Tetragonal Rb5PBr2 from first principles

This crystal was built from Na5PH2 (P4/mmm; itself a randomly generated crystal) by replacing Na by Rb, then replacing H by Br.

PBE+D3(BJ): plane-wave DFT (VASP), gave the structure
PBE0: hybrid DFT (Quantum ESPRESSO), at the PBE+D3(BJ) geometry
PET-MAD-S 1.6+D3(BJ): machine-learned potential, relaxed for itself

Computing times, on virtual CPUs of a shared server
Method | k-points | One run
PBE+D3(BJ) (VASP) | 4×4×3 | not given
r2SCAN (Quantum ESPRESSO) | 4×4×3 | 13 min on 2 CPUs
PBE0 (Quantum ESPRESSO) | 2×2×2 | 2.4 min on 6 CPUs
PET-MAD-S 1.6+D3(BJ) | n/a | under 1 s on 1 CPU
One run is the wall time to compute the 8-atom cell from scratch, at fixed geometry with those k-points, plus any analysis of its bands, orbitals and charges, which differs between methods.

A machine-learned potential finds that this structure, once disturbed, distorts and gains at least 131 meV per atom. The formation energy's elemental references include the Br2 molecule and orthorhombic P.

data_Rb5PBr2
_symmetry_space_group_name_H-M 'P4/mmm'
_symmetry_Int_Tables_number 123
_cell_length_a 6.03
_cell_length_b 6.03
_cell_length_c 10.934
_cell_angle_alpha 90
_cell_angle_beta 90
_cell_angle_gamma 90
loop_
_atom_site_label
_atom_site_fract_x
_atom_site_fract_y
_atom_site_fract_z
Br1 0.5 0.5 0.1809
Rb1 0 0.5 0.298
Rb2 0.5 0.5 0.5
P1 0 0 0.5

Property | Method and value
Band gap (eV) | PBE+D3(BJ) gives 0.43, PBE0 gives 1.58
Formation energy (eV/atom) | PBE+D3(BJ) gives −0.909, PET-MAD-S 1.6+D3(BJ) gives −1.075
Volume per atom (Å³) | PBE+D3(BJ) gives 49.70, PET-MAD-S 1.6+D3(BJ) gives 50.37
Bulk modulus (GPa) | PET-MAD-S 1.6+D3(BJ) gives 8
Harmonic-mean electron mass (m_e) | PBE+D3(BJ) gives 0.244

In PBE+D3(BJ) the gap is indirect; the valence edge is mainly P p; the conduction edge is mainly Rb s and P s.

At 0 K, PET-MAD-S 1.6+D3(BJ) finds it unstable, with imaginary vibration at the zone centre (down to 33i cm⁻¹).